Relaxed structures from a DFT study of Mo on S's site in free-standing monolayer 2H-WS2

They can include metastable forms and reference structures, such as a clean host or a free molecule. Learned potentials proposed many of the starting structures, and made any amorphous part.

A slab (MoS71W36, charge +2), relaxed in r2SCAN+rVV10:
108
Lattice="19.0199 0 0 -9.5099 16.4717 0 0 0 19" pbc="T T F"
S 0.013 1.821 7.788
S 3.235 1.792 7.897
S 1.579 4.675 7.856
S -7.866 15.521 7.905
S 7.839 15.512 7.86
S 6.352 1.843 8.005
S 9.519 1.838 8.021
S 12.691 1.843 8.01
S 15.875 1.85 7.966
S -1.591 4.546 7.964
S 4.778 4.581 7.965
S 7.942 4.575 8.012
S 11.107 4.574 8.024
S 14.27 4.572 8.012
S -3.176 7.306 8.009
S 3.181 7.34 7.976
S 6.353 7.323 7.998
S 9.523 7.314 8.016
S 12.687 7.312 8.024
S -0.016 7.356 7.97
S -4.758 10.056 8.023
S -1.599 10.074 8.009
S 1.577 10.079 7.993
S 4.754 10.066 7.992
S 7.93 10.055 7.998
S 11.104 10.053 8.014
S -6.347 12.796 8.009
S -3.178 12.809 8.019
S -0.013 12.818 8.01
S 3.155 12.811 7.992
S 6.328 12.792 7.976
S 9.519 12.789 7.968
S -4.73 15.541 7.998
S -1.587 15.563 8.018
S 1.572 15.564 8.008
S 4.718 15.553 7.97
W 1.602 2.788 9.317
W 9.478 16.44 9.329
W 15.848 0.006 9.493
W -1.464 2.677 9.499
W 4.733 2.763 9.53
W -0.009 5.49 9.491
W 3.17 5.48 9.507
W 1.583 8.237 9.541
W 4.752 13.727 9.541
W 7.933 13.729 9.508
W 11.068 13.738 9.536
W -6.337 16.469 9.521
W 6.331 0.009 9.574
W 9.508 0.007 9.582
W 12.681 0.005 9.561
W 11.109 2.746 9.585
W 14.301 2.741 9.563
W 7.928 2.75 9.58
W -3.149 5.462 9.563
W 6.342 5.492 9.559
W 9.518 5.489 9.584
W 12.693 5.483 9.588
W -4.749 8.224 9.586
W -1.589 8.233 9.561
W 4.758 8.236 9.555
W 7.931 8.232 9.57
W 11.1 8.23 9.585
W -3.178 10.98 9.583
W -0.006 10.983 9.568
W 3.169 10.981 9.557
W 6.341 10.978 9.555
W 9.51 10.979 9.561
W 12.676 10.977 9.583
W -4.767 13.73 9.576
W -1.593 13.731 9.58
W 1.58 13.73 9.567
S 1.534 4.51 11.015
S 7.952 15.624 11.019
S 3.088 1.817 11.111
S 9.514 1.835 11.147
S 12.716 1.826 11.134
S 15.96 1.806 11.081
S 6.307 1.85 11.123
S -1.51 4.495 11.081
S 4.733 4.584 11.1
S 7.919 4.581 11.14
S 14.298 4.557 11.138
S -3.149 7.293 11.134
S 0.006 7.298 11.092
S 3.16 7.297 11.095
S 6.335 7.32 11.125
S 9.51 7.32 11.146
S -4.757 10.06 11.149
S -1.584 10.059 11.135
S 1.586 10.058 11.119
S 4.754 10.065 11.12
S 7.922 10.069 11.126
S 11.087 10.068 11.142
S -6.374 12.831 11.127
S -3.182 12.815 11.143
S -0.001 12.812 11.135
S 3.177 12.814 11.119
S 6.354 12.83 11.096
S 9.49 12.826 11.103
S -7.958 15.644 11.12
S -4.771 15.567 11.125
S -1.594 15.565 11.142
S 1.592 15.559 11.134
S 4.777 15.562 11.092
Mo 0.643 1.475 11.212
S 11.106 4.572 11.152
S 12.688 7.313 11.152

A slab (MoS71W36, charge +2, net moment 2 μB), relaxed in r2SCAN+rVV10:
108
Lattice="19.0199 0 0 -9.5099 16.4717 0 0 0 19" pbc="T T F"
S 0.009 1.825 7.72
S 3.229 1.808 7.817
S 1.585 4.646 7.814
S -7.879 15.517 7.82
S 7.866 15.521 7.814
S 6.35 1.849 7.929
S 12.685 1.84 7.937
S 15.863 1.85 7.885
S -1.596 4.555 7.885
S 4.775 4.579 7.908
S 7.935 4.577 7.949
S 14.265 4.575 7.94
S -3.176 7.313 7.937
S -0.008 7.346 7.906
S 3.18 7.33 7.919
S 6.349 7.323 7.942
S -1.594 10.068 7.936
S 1.584 10.075 7.928
S 4.76 10.063 7.936
S 7.928 10.057 7.942
S 11.098 10.057 7.949
S -6.352 12.794 7.93
S -3.17 12.805 7.936
S -0.002 12.813 7.937
S 3.162 12.807 7.928
S 6.336 12.798 7.918
S 9.518 12.793 7.908
S -4.719 15.535 7.896
S -1.579 15.56 7.936
S 1.579 15.564 7.936
S 4.73 15.552 7.906
S 9.518 1.838 7.951
S 11.1 4.579 7.956
S 9.518 7.316 7.956
S 12.68 7.314 7.956
S -4.758 10.056 7.951
W 0.003 0.011 9.276
W 1.579 2.737 9.273
W 15.859 0.012 9.426
W -1.479 2.685 9.41
W -0.007 5.478 9.426
W -6.334 16.468 9.407
W 6.334 0.008 9.486
W 9.51 0.003 9.507
W 12.684 0.004 9.492
W 7.924 2.749 9.511
W 11.107 2.747 9.516
W 14.294 2.741 9.49
W 4.728 2.753 9.461
W -3.152 5.468 9.49
W 3.167 5.471 9.453
W 6.339 5.489 9.502
W 9.514 5.489 9.521
W 12.689 5.485 9.518
W -1.587 8.23 9.492
W 1.584 8.235 9.48
W 4.755 8.232 9.499
W 7.929 8.233 9.513
W 11.099 8.234 9.521
W 14.269 8.225 9.516
W -3.173 10.98 9.507
W -0.003 10.979 9.498
W 3.172 10.98 9.496
W 6.343 10.983 9.499
W 9.511 10.983 9.502
W 12.676 10.981 9.512
W -4.765 13.728 9.486
W -1.588 13.728 9.5
W 1.586 13.73 9.498
W 4.755 13.727 9.479
W 7.939 13.738 9.452
W 11.075 13.746 9.463
S 3.042 1.793 11.017
S 6.303 1.839 11.048
S 15.957 1.816 11.006
S -1.521 4.491 11.006
S 1.529 4.492 10.958
S 4.73 4.567 11.04
S 0.005 7.289 11.026
S 3.155 7.291 11.039
S -6.366 12.839 11.049
S 6.358 12.839 11.039
S 9.505 12.838 11.04
S -4.776 15.569 11.025
S 4.786 15.568 11.026
S 7.969 15.643 10.959
S -7.959 15.69 11.02
S 9.513 1.83 11.075
S 12.711 1.826 11.064
S 7.916 4.574 11.077
S 11.104 4.573 11.085
S 14.296 4.558 11.065
S -3.151 7.296 11.064
S 6.333 7.319 11.069
S 9.511 7.32 11.085
S 12.687 7.314 11.085
S -4.753 10.064 11.075
S -1.584 10.058 11.063
S 1.585 10.059 11.056
S 4.756 10.066 11.062
S 7.924 10.073 11.069
S 11.092 10.075 11.078
S -3.181 12.82 11.061
S 0.001 12.811 11.062
S 3.177 12.815 11.056
S -1.598 15.562 11.061
S 1.593 15.56 11.063
Mo 0.528 1.535 11.28

A slab (MoS71W36, charge +2, net moment 4 μB), relaxed in r2SCAN+rVV10:
108
Lattice="19.0199 0 0 -9.5099 16.4717 0 0 0 19" pbc="T T F"
S 0.002 1.84 7.675
S -7.867 15.522 7.735
S 7.868 15.52 7.732
S 3.18 1.846 7.781
S 6.344 1.84 7.836
S 12.678 1.84 7.836
S 15.842 1.846 7.78
S -1.596 4.582 7.784
S 1.598 4.583 7.783
S 4.763 4.585 7.84
S 14.259 4.585 7.841
S -3.177 7.316 7.847
S 0.001 7.33 7.831
S 3.179 7.317 7.846
S -1.585 10.064 7.847
S 1.586 10.064 7.847
S -6.34 12.798 7.839
S -3.169 12.804 7.843
S 0 12.811 7.847
S 3.169 12.804 7.841
S 6.341 12.797 7.836
S 9.512 12.803 7.823
S -4.726 15.552 7.812
S -1.576 15.557 7.842
S 1.577 15.557 7.842
S 4.726 15.551 7.81
S 9.511 1.84 7.853
S 7.93 4.581 7.859
S 11.093 4.581 7.859
S 6.342 7.322 7.86
S 9.511 7.324 7.865
S 12.68 7.322 7.86
S -4.757 10.063 7.857
S 4.758 10.062 7.855
S 7.928 10.061 7.857
S 11.094 10.061 7.858
W -0.001 0.009 9.192
W 3.168 0.009 9.332
W 15.853 0.007 9.33
W -1.524 2.726 9.298
W 1.527 2.728 9.298
W 6.344 0.005 9.394
W 9.511 0.009 9.409
W 12.677 0.005 9.393
W 7.917 2.745 9.414
W 11.106 2.745 9.414
W 4.744 2.752 9.387
W 14.278 2.751 9.386
W -3.154 5.471 9.396
W 0.001 5.466 9.358
W 3.156 5.471 9.395
W 6.342 5.489 9.418
W 9.511 5.498 9.425
W 12.68 5.488 9.418
W -4.752 8.236 9.42
W -1.589 8.226 9.403
W 1.591 8.227 9.403
W 4.754 8.236 9.419
W 7.921 8.235 9.425
W 11.101 8.235 9.426
W -3.166 10.977 9.412
W 0.001 10.983 9.409
W 3.167 10.977 9.411
W 6.347 10.981 9.414
W 9.511 10.993 9.412
W 12.674 10.982 9.416
W -7.932 13.741 9.375
W -4.758 13.736 9.393
W -1.591 13.725 9.406
W 1.592 13.725 9.405
W 4.758 13.735 9.391
W 7.932 13.739 9.373
S 3.086 1.829 10.903
S 15.937 1.826 10.902
S -1.531 4.503 10.922
S 1.534 4.504 10.922
S 0.001 7.288 10.946
S -4.776 15.577 10.934
S 4.777 15.576 10.932
S -7.956 15.663 10.893
S 7.955 15.657 10.89
S 6.316 1.83 10.963
S 9.511 1.833 10.974
S 12.706 1.829 10.962
S 4.739 4.565 10.963
S 7.922 4.572 10.982
S 11.1 4.571 10.982
S 14.283 4.563 10.963
S -3.157 7.298 10.968
S 3.159 7.298 10.968
S 6.334 7.318 10.985
S 9.511 7.324 10.989
S 12.688 7.317 10.985
S -4.753 10.07 10.978
S -1.581 10.057 10.97
S 1.583 10.057 10.97
S 4.755 10.07 10.977
S 7.929 10.076 10.98
S 11.092 10.076 10.981
S -6.353 12.838 10.956
S -3.179 12.818 10.966
S 0.001 12.814 10.968
S 3.181 12.818 10.965
S 6.353 12.837 10.954
S 9.51 12.842 10.952
S -1.59 15.56 10.965
S 1.592 15.56 10.964
Mo 0 1.388 11.325

A slab (MoS71W36, net moment 2 μB), relaxed in r2SCAN+rVV10:
108
Lattice="19.0199 0 0 -9.5099 16.4717 0 0 0 19" pbc="T T F"
S -0.001 1.837 7.715
S 3.208 1.823 7.814
S 15.815 1.825 7.817
S -1.589 4.601 7.831
S 1.588 4.602 7.831
S -7.883 15.53 7.806
S 7.884 15.531 7.807
S 6.353 1.837 7.888
S 9.51 1.835 7.907
S 12.668 1.836 7.889
S 4.762 4.586 7.891
S 7.928 4.583 7.915
S 11.091 4.583 7.915
S 14.257 4.585 7.89
S -3.177 7.321 7.905
S 0 7.341 7.884
S 3.177 7.32 7.907
S 6.343 7.326 7.923
S 9.509 7.326 7.928
S 12.676 7.326 7.921
S -4.759 10.062 7.919
S -1.587 10.066 7.909
S 1.589 10.066 7.911
S 4.759 10.062 7.921
S 7.926 10.066 7.925
S 11.093 10.066 7.924
S -6.343 12.8 7.9
S -3.165 12.8 7.903
S 0.001 12.805 7.906
S 3.167 12.8 7.904
S 6.343 12.801 7.902
S 9.51 12.808 7.894
S -4.72 15.537 7.862
S 4.722 15.538 7.865
S -1.574 15.552 7.896
S 1.576 15.552 7.897
W 0.002 0.043 9.284
W -1.552 2.711 9.328
W 1.554 2.709 9.323
W 3.184 0.005 9.382
W 6.343 0 9.446
W 12.678 0.001 9.448
W 15.838 0.006 9.385
W 4.745 2.744 9.431
W 14.275 2.744 9.432
W -3.16 5.472 9.443
W -0.002 5.481 9.408
W 3.158 5.47 9.445
W -7.93 13.75 9.438
W 7.932 13.752 9.44
W 9.51 0 9.464
W 7.923 2.745 9.469
W 11.097 2.745 9.469
W 6.336 5.489 9.474
W 9.51 5.492 9.484
W 12.684 5.489 9.474
W -4.752 8.231 9.481
W -1.584 8.229 9.463
W 1.584 8.229 9.464
W 4.752 8.231 9.483
W 7.925 8.239 9.49
W 11.095 8.239 9.489
W -6.341 10.987 9.48
W -3.17 10.978 9.475
W 0 10.977 9.472
W 3.171 10.979 9.477
W 6.342 10.987 9.482
W 9.51 10.993 9.48
W -4.754 13.728 9.451
W -1.584 13.725 9.465
W 1.585 13.725 9.466
W 4.756 13.729 9.454
S 3.09 1.817 10.948
S -7.955 15.672 10.944
S 7.959 15.675 10.946
S 6.316 1.827 11.012
S 9.51 1.828 11.03
S 12.703 1.829 11.013
S 15.931 1.82 10.951
S -1.53 4.485 10.963
S 1.524 4.481 10.964
S 4.733 4.556 11.014
S 7.918 4.569 11.039
S 11.102 4.57 11.039
S 14.286 4.558 11.013
S -3.156 7.291 11.025
S -0.001 7.289 11.007
S 3.155 7.29 11.027
S 6.334 7.314 11.046
S 12.686 7.315 11.045
S -4.753 10.067 11.041
S -1.584 10.057 11.033
S 1.583 10.056 11.034
S 4.754 10.067 11.043
S 7.926 10.079 11.048
S 11.094 10.079 11.047
S -6.352 12.843 11.019
S -3.175 12.818 11.027
S 0 12.812 11.03
S 3.176 12.819 11.029
S 6.354 12.844 11.021
S 9.511 12.852 11.016
S -4.771 15.572 10.988
S -1.591 15.56 11.022
S 1.591 15.56 11.023
S 4.772 15.573 10.991
S 9.51 7.321 11.052
Mo 0.014 1.701 11.285

A slab (MoS71W36, net moment 4 μB), relaxed in r2SCAN+rVV10:
108
Lattice="19.0199 0 0 -9.5099 16.4717 0 0 0 19" pbc="T T F"
S 0.005 1.834 7.634
S 3.217 1.811 7.679
S 15.829 1.831 7.702
S -1.594 4.569 7.717
S 1.591 4.626 7.68
S 4.769 4.584 7.75
S 4.735 15.546 7.746
S 7.916 15.54 7.702
S -7.936 15.553 7.717
S 6.353 1.833 7.762
S 9.512 1.833 7.779
S 12.674 1.834 7.767
S 7.933 4.579 7.78
S 11.097 4.579 7.786
S 14.262 4.579 7.771
S -3.176 7.316 7.777
S -0.007 7.337 7.753
S 3.178 7.331 7.763
S 6.347 7.327 7.781
S 9.515 7.324 7.792
S 12.68 7.322 7.792
S -4.76 10.064 7.792
S -1.592 10.067 7.781
S 1.583 10.069 7.774
S 4.758 10.068 7.78
S 7.928 10.067 7.786
S 11.095 10.066 7.792
S -6.348 12.81 7.777
S -3.174 12.805 7.781
S -0.005 12.809 7.778
S 3.164 12.806 7.771
S 6.34 12.805 7.767
S 9.511 12.808 7.771
S -4.745 15.544 7.753
S -1.584 15.554 7.773
S 1.577 15.555 7.771
W 18.978 0.057 9.227
W 17.462 2.681 9.227
W 1.595 2.751 9.175
W 3.157 0.014 9.275
W 6.334 0.002 9.325
W 9.508 0 9.338
W 12.679 0 9.324
W 15.858 0.005 9.276
W 4.747 2.748 9.301
W 7.924 2.746 9.339
W 11.1 2.744 9.343
W 14.28 2.739 9.316
W -3.158 5.471 9.322
W 0.004 5.473 9.275
W 3.168 5.483 9.301
W 6.34 5.491 9.334
W 12.685 5.487 9.348
W -1.586 8.228 9.334
W 1.584 8.231 9.326
W 4.754 8.236 9.339
W -3.173 10.98 9.349
W -0.003 10.978 9.341
W 3.168 10.98 9.339
W 6.341 10.987 9.343
W 9.509 10.989 9.348
W -7.937 13.748 9.322
W -4.763 13.73 9.334
W -1.589 13.727 9.34
W 1.583 13.726 9.336
W 4.754 13.727 9.324
W 7.926 13.744 9.317
W 9.512 5.491 9.351
W -4.751 8.23 9.353
W 7.926 8.239 9.351
W 11.097 8.238 9.357
W -6.344 10.989 9.353
S 3.084 1.835 10.825
S 15.925 1.81 10.844
S -1.528 4.475 10.838
S 1.546 4.499 10.825
S 7.945 15.633 10.844
S -7.983 15.657 10.838
S 6.316 1.833 10.884
S 9.509 1.828 10.903
S 12.702 1.825 10.891
S 4.74 4.567 10.876
S 7.919 4.573 10.904
S 11.101 4.57 10.911
S 14.286 4.558 10.893
S -3.155 7.293 10.9
S 0.002 7.286 10.872
S 3.16 7.299 10.885
S 6.334 7.317 10.905
S 9.509 7.321 10.916
S 12.686 7.315 10.916
S -4.756 10.066 10.914
S -1.584 10.056 10.904
S 1.583 10.056 10.898
S 4.753 10.067 10.903
S 7.923 10.075 10.911
S 11.092 10.075 10.916
S -6.357 12.84 10.9
S -3.178 12.818 10.904
S -0.001 12.811 10.901
S 3.173 12.815 10.896
S 6.346 12.834 10.891
S 9.505 12.84 10.893
S -4.784 15.577 10.871
S -1.595 15.561 10.898
S 1.59 15.558 10.895
S 4.774 15.569 10.868
Mo 0.218 1.961 11.366

A slab (MoS71W36, charge +1, net moment 1 μB), relaxed in r2SCAN+rVV10:
108
Lattice="19.0199 0 0 -9.5099 16.4717 0 0 0 19" pbc="T T F"
S 0.004 1.828 7.73
S 3.235 1.808 7.825
S 1.581 4.649 7.829
S -7.877 15.511 7.829
S 7.861 15.524 7.831
S 6.351 1.846 7.947
S 15.862 1.846 7.909
S -1.593 4.559 7.907
S 4.771 4.581 7.927
S 3.18 7.332 7.937
S -0.011 7.351 7.924
S 1.584 10.074 7.949
S -6.349 12.794 7.948
S 3.162 12.809 7.949
S 6.334 12.797 7.936
S 9.514 12.795 7.927
S -4.717 15.534 7.912
S 4.725 15.552 7.925
S 9.517 1.839 7.971
S 12.688 1.842 7.961
S 7.936 4.578 7.969
S 11.101 4.577 7.979
S 14.265 4.575 7.961
S -3.177 7.31 7.961
S 6.348 7.322 7.962
S 9.517 7.317 7.977
S 12.681 7.315 7.979
S -4.759 10.057 7.971
S -1.593 10.07 7.958
S 4.758 10.064 7.956
S 7.929 10.058 7.962
S 11.098 10.056 7.97
S -3.169 12.802 7.956
S -0.004 12.814 7.957
S -1.576 15.561 7.956
S 1.578 15.562 7.958
W 0.009 0.012 9.284
W 1.582 2.731 9.279
W 15.851 0.01 9.445
W -1.477 2.685 9.436
W -0.011 5.486 9.444
W -6.338 16.47 9.416
W 6.335 0.006 9.502
W 9.51 0.004 9.527
W 12.683 0.004 9.512
W 7.923 2.748 9.53
W 11.106 2.746 9.537
W 14.297 2.744 9.511
W 4.727 2.751 9.476
W -3.154 5.465 9.51
W 3.162 5.475 9.468
W 6.337 5.488 9.52
W 9.513 5.489 9.542
W 12.69 5.485 9.54
W -4.75 8.227 9.536
W -1.587 8.232 9.512
W 1.583 8.233 9.498
W 4.754 8.233 9.518
W 7.927 8.235 9.533
W 11.098 8.233 9.542
W -3.174 10.979 9.527
W -0.003 10.981 9.518
W 3.17 10.981 9.516
W 6.342 10.983 9.517
W 9.511 10.985 9.52
W 12.676 10.982 9.53
W -4.763 13.727 9.503
W -1.589 13.729 9.52
W 1.584 13.729 9.518
W 4.757 13.729 9.498
W 7.934 13.74 9.468
W 11.076 13.749 9.479
S 3.04 1.797 11.02
S 15.958 1.813 11.028
S -1.518 4.493 11.028
S 1.524 4.486 10.966
S 0.003 7.293 11.045
S -4.782 15.572 11.036
S 4.782 15.567 11.046
S 7.973 15.649 10.967
S -7.964 15.691 11.024
S 6.3 1.837 11.064
S 9.51 1.83 11.094
S 12.714 1.827 11.083
S 4.724 4.566 11.053
S 7.915 4.574 11.095
S 11.103 4.571 11.104
S 14.295 4.559 11.087
S -3.151 7.294 11.083
S 3.155 7.291 11.056
S 6.332 7.317 11.087
S 9.509 7.321 11.104
S 12.688 7.316 11.104
S -4.755 10.066 11.095
S -1.584 10.059 11.083
S 1.585 10.057 11.074
S 4.754 10.067 11.08
S 7.924 10.075 11.087
S 11.091 10.075 11.096
S -6.365 12.843 11.065
S -3.182 12.819 11.079
S -0.002 12.813 11.081
S 3.178 12.816 11.074
S 6.358 12.838 11.056
S 9.503 12.843 11.054
S -1.598 15.564 11.079
S 1.592 15.559 11.083
Mo 0.482 1.561 11.27

A slab (MoS71W36, charge +1, net moment 3 μB), relaxed in r2SCAN+rVV10:
108
Lattice="19.0199 0 0 -9.5099 16.4717 0 0 0 19" pbc="T T F"
S 0.001 1.838 7.686
S -7.861 15.519 7.746
S 7.864 15.519 7.747
S 3.182 1.845 7.794
S 15.84 1.845 7.793
S -1.598 4.587 7.795
S 1.6 4.586 7.795
S 0.001 7.33 7.844
S 9.511 12.798 7.837
S -4.722 15.547 7.825
S 4.724 15.547 7.826
S 6.348 1.84 7.851
S 9.511 1.837 7.867
S 12.674 1.84 7.851
S 4.764 4.583 7.855
S 7.928 4.581 7.873
S 11.093 4.581 7.873
S 14.258 4.583 7.854
S -3.176 7.319 7.861
S 3.178 7.319 7.861
S 6.344 7.322 7.875
S 9.511 7.321 7.88
S 12.678 7.322 7.875
S -4.756 10.06 7.871
S -1.586 10.065 7.862
S 1.589 10.065 7.862
S 4.759 10.06 7.871
S 7.926 10.06 7.872
S 11.096 10.06 7.872
S -6.339 12.796 7.852
S -3.165 12.804 7.857
S 0.001 12.808 7.861
S 3.167 12.804 7.858
S 6.342 12.797 7.852
S -1.576 15.557 7.857
S 1.578 15.557 7.857
W 0.001 0.002 9.202
W 3.176 0.008 9.345
W 15.846 0.009 9.345
W -1.523 2.73 9.307
W 1.525 2.73 9.308
W 6.341 0.006 9.409
W 9.511 0.003 9.425
W 12.681 0.006 9.409
W 4.745 2.746 9.4
W 7.922 2.747 9.43
W 11.1 2.747 9.43
W 14.277 2.747 9.4
W -3.158 5.473 9.408
W 0.001 5.463 9.371
W 3.16 5.472 9.409
W 6.338 5.491 9.433
W 9.511 5.491 9.441
W 12.684 5.491 9.433
W -4.752 8.23 9.435
W -1.585 8.229 9.418
W 1.587 8.229 9.418
W 4.754 8.23 9.436
W 7.926 8.236 9.442
W 11.096 8.236 9.442
W -6.34 10.983 9.431
W -3.17 10.979 9.428
W 0.001 10.977 9.425
W 3.172 10.979 9.428
W 6.343 10.983 9.431
W 9.511 10.986 9.427
W -7.934 13.74 9.388
W -4.755 13.73 9.408
W -1.584 13.727 9.422
W 1.587 13.727 9.422
W 4.758 13.73 9.408
W 7.937 13.741 9.388
S 3.083 1.828 10.916
S 15.939 1.828 10.916
S -1.532 4.503 10.936
S 1.534 4.502 10.936
S -4.774 15.573 10.949
S 4.776 15.573 10.949
S -7.953 15.661 10.902
S 7.955 15.662 10.903
S 6.318 1.83 10.978
S 9.511 1.83 10.992
S 12.703 1.83 10.978
S 4.739 4.561 10.979
S 7.92 4.572 10.999
S 11.102 4.572 10.999
S 14.283 4.561 10.978
S -3.155 7.298 10.984
S 0.001 7.285 10.961
S 3.158 7.298 10.984
S 6.336 7.317 11.002
S 9.511 7.321 11.006
S 12.686 7.318 11.002
S -4.753 10.067 10.994
S -1.582 10.058 10.987
S 1.585 10.058 10.987
S 4.755 10.067 10.995
S 7.927 10.076 10.998
S 11.095 10.076 10.998
S -6.354 12.838 10.971
S -3.176 12.818 10.982
S 0.001 12.811 10.985
S 3.178 12.818 10.983
S 6.356 12.838 10.971
S 9.511 12.839 10.966
S -1.591 15.56 10.982
S 1.593 15.56 10.982
Mo -0.001 1.4 11.314

A slab (MoS71W36, charge +1, net moment 5 μB), relaxed in r2SCAN+rVV10:
108
Lattice="19.0199 0 0 -9.5099 16.4717 0 0 0 19" pbc="T T F"
S 0.001 1.83 7.538
S 3.182 1.841 7.622
S 15.84 1.842 7.622
S -1.601 4.579 7.622
S 1.6 4.579 7.622
S -7.928 15.541 7.623
S 7.93 15.542 7.621
S 6.343 1.837 7.688
S 9.51 1.836 7.701
S 12.678 1.838 7.688
S 4.763 4.58 7.686
S 7.928 4.578 7.705
S 11.092 4.578 7.705
S 14.257 4.58 7.686
S -3.178 7.319 7.688
S 0 7.329 7.671
S 3.178 7.319 7.688
S 6.344 7.321 7.705
S 9.51 7.32 7.711
S 12.676 7.321 7.705
S -4.76 10.063 7.702
S -1.588 10.067 7.69
S 1.589 10.066 7.69
S 4.76 10.063 7.701
S 7.927 10.062 7.705
S 11.094 10.062 7.705
S -6.345 12.805 7.689
S -3.171 12.808 7.691
S 0 12.811 7.692
S 3.172 12.808 7.69
S 6.346 12.806 7.688
S 9.511 12.801 7.686
S -4.747 15.552 7.672
S -1.582 15.559 7.691
S 1.583 15.559 7.69
S 4.749 15.552 7.671
W 0.001 0.053 9.129
W -1.538 2.719 9.131
W 1.539 2.719 9.129
W 3.145 0.014 9.197
W 6.334 0.004 9.246
W 12.687 0.005 9.245
W 15.877 0.015 9.196
W 4.738 2.746 9.237
W 14.283 2.746 9.236
W -3.162 5.475 9.236
W 0 5.46 9.196
W 3.162 5.475 9.237
W -1.586 8.228 9.245
W 1.586 8.228 9.245
W -7.934 13.741 9.238
W -4.762 13.729 9.246
W 4.763 13.73 9.245
W 7.935 13.741 9.237
W 9.511 0.002 9.258
W 7.92 2.746 9.264
W 11.101 2.746 9.263
W 6.338 5.489 9.264
W 9.51 5.49 9.273
W 12.683 5.489 9.264
W -4.753 8.231 9.264
W 4.753 8.231 9.264
W 7.925 8.236 9.273
W 11.095 8.236 9.273
W -6.343 10.985 9.264
W -3.171 10.98 9.258
W 0.001 10.978 9.253
W 3.172 10.98 9.257
W 6.344 10.985 9.263
W 9.51 10.984 9.264
W -1.587 13.728 9.254
W 1.589 13.728 9.253
S 3.078 1.826 10.758
S 6.316 1.829 10.812
S 9.511 1.828 10.824
S 12.705 1.829 10.812
S 15.943 1.826 10.757
S -1.536 4.498 10.757
S 1.535 4.497 10.757
S 4.737 4.565 10.811
S 7.919 4.572 10.831
S 11.101 4.571 10.831
S 14.283 4.565 10.81
S -3.156 7.3 10.812
S 0 7.284 10.787
S 3.157 7.3 10.812
S 6.334 7.317 10.831
S 9.51 7.32 10.837
S 12.686 7.317 10.831
S -4.753 10.067 10.825
S -1.583 10.057 10.815
S 1.584 10.057 10.814
S 4.754 10.067 10.824
S 7.925 10.073 10.831
S 11.095 10.073 10.832
S -6.351 12.833 10.813
S -3.177 12.817 10.815
S 0.001 12.811 10.815
S 3.178 12.818 10.814
S 6.352 12.834 10.812
S 9.51 12.832 10.811
S -7.967 15.639 10.758
S -4.786 15.575 10.788
S -1.593 15.56 10.815
S 1.595 15.56 10.814
S 4.788 15.575 10.787
S 7.969 15.639 10.756
Mo 0.012 1.827 11.462

A slab (MoS71W36, charge +1, net moment 3 μB), relaxed in HSE06:
108
Lattice="18.9535 0 0 -9.4768 16.4142 0 0 0 19" pbc="T T F"
S -0.001 1.831 7.67
S -7.841 15.466 7.724
S 7.842 15.466 7.724
S 3.163 1.842 7.771
S 6.321 1.835 7.824
S 9.477 1.832 7.839
S 12.632 1.835 7.824
S 15.79 1.842 7.771
S -1.593 4.564 7.772
S 1.593 4.565 7.772
S 4.745 4.566 7.828
S 7.899 4.565 7.845
S 11.054 4.565 7.844
S 14.209 4.567 7.828
S -3.165 7.291 7.832
S 0 7.305 7.814
S 3.166 7.292 7.832
S 6.321 7.296 7.846
S 12.633 7.296 7.845
S -4.741 10.025 7.841
S -1.582 10.03 7.831
S 1.582 10.031 7.832
S 4.741 10.025 7.841
S 7.897 10.025 7.843
S 11.056 10.025 7.843
S -6.319 12.753 7.824
S -3.156 12.761 7.828
S 0 12.765 7.831
S 3.157 12.761 7.828
S 6.32 12.754 7.825
S 9.477 12.754 7.812
S -4.711 15.496 7.8
S -1.573 15.505 7.828
S 1.573 15.505 7.828
S 4.712 15.496 7.8
S 9.477 7.296 7.85
W 0 0.001 9.185
W 3.158 0.01 9.317
W 15.796 0.011 9.317
W -1.517 2.723 9.285
W 1.516 2.723 9.284
W 0 5.447 9.34
W 6.317 0.006 9.377
W 9.477 0.004 9.391
W 12.637 0.007 9.377
W 4.725 2.739 9.372
W 7.892 2.738 9.397
W 11.061 2.738 9.397
W 14.228 2.739 9.371
W -3.148 5.454 9.379
W 3.148 5.454 9.378
W 6.315 5.471 9.401
W 9.477 5.472 9.407
W 12.639 5.471 9.4
W -4.736 8.202 9.401
W -1.58 8.201 9.384
W 1.58 8.201 9.384
W 4.736 8.202 9.401
W 7.897 8.208 9.407
W 11.056 8.207 9.407
W -6.319 10.945 9.397
W -3.159 10.942 9.392
W 0 10.94 9.389
W 3.16 10.942 9.393
W 6.32 10.945 9.397
W 9.477 10.947 9.395
W -4.741 13.683 9.375
W -1.58 13.68 9.387
W 1.581 13.68 9.387
W 4.742 13.683 9.376
W 7.908 13.692 9.36
W 11.046 13.69 9.359
S 3.074 1.821 10.885
S 6.296 1.824 10.942
S 12.657 1.824 10.942
S 15.878 1.821 10.885
S -1.528 4.494 10.902
S 1.528 4.494 10.902
S 4.722 4.548 10.944
S 14.231 4.548 10.944
S -3.146 7.275 10.946
S 0 7.264 10.924
S 3.146 7.276 10.946
S -1.578 10.024 10.947
S 1.578 10.024 10.947
S -6.33 12.79 10.934
S -3.166 12.774 10.943
S 0 12.767 10.946
S 3.166 12.774 10.944
S 6.331 12.791 10.935
S 9.477 12.79 10.932
S -4.759 15.519 10.912
S -1.586 15.506 10.943
S 1.586 15.506 10.943
S 4.759 15.52 10.913
S -7.925 15.597 10.872
S 7.925 15.6 10.873
S 9.477 1.824 10.953
S 7.892 4.557 10.961
S 11.062 4.557 10.961
S 6.313 7.293 10.963
S 9.477 7.296 10.967
S 12.641 7.293 10.963
S -4.736 10.032 10.955
S 4.737 10.032 10.956
S 7.898 10.039 10.959
S 11.056 10.039 10.959
Mo 0.007 1.378 11.33
